Relaxed surfaces of Ag2HgSiTe4 (I-42m)

Miller indices refer to the conventional cell with roughly a = 6.4 Å, c = 12.7 Å. A slab's termination, or an adsorbate's site, needn't be the most stable one. Unless it was free, the lattice is the bulk crystal's, which may come from another functional.

A (001) slab (4 Ag, 2 Hg, 2 Si and 8 Te atoms), relaxed in r2SCAN+rVV10 with the first 11 atoms held:
16
Lattice="6.2775 0 0 0 6.2775 0 0 0 26.9802" pbc="T T F"
Ag 0 3.139 7.275
Te 2.014 1.507 7.521
Te 4.264 4.77 7.521
Hg 0 0 9.006
Si 3.139 3.139 9.125
Te 4.682 1.809 10.642
Te 1.596 4.469 10.642
Ag 3.139 0 11.946
Ag 0 3.139 12.534
Te 1.543 1.33 13.838
Te 4.735 4.948 13.838
Si 6.27 0.008 15.354
Hg 3.122 3.146 15.477
Te 5.148 1.642 16.955
Te 1.12 4.658 16.964
Ag 3.137 0.008 17.194
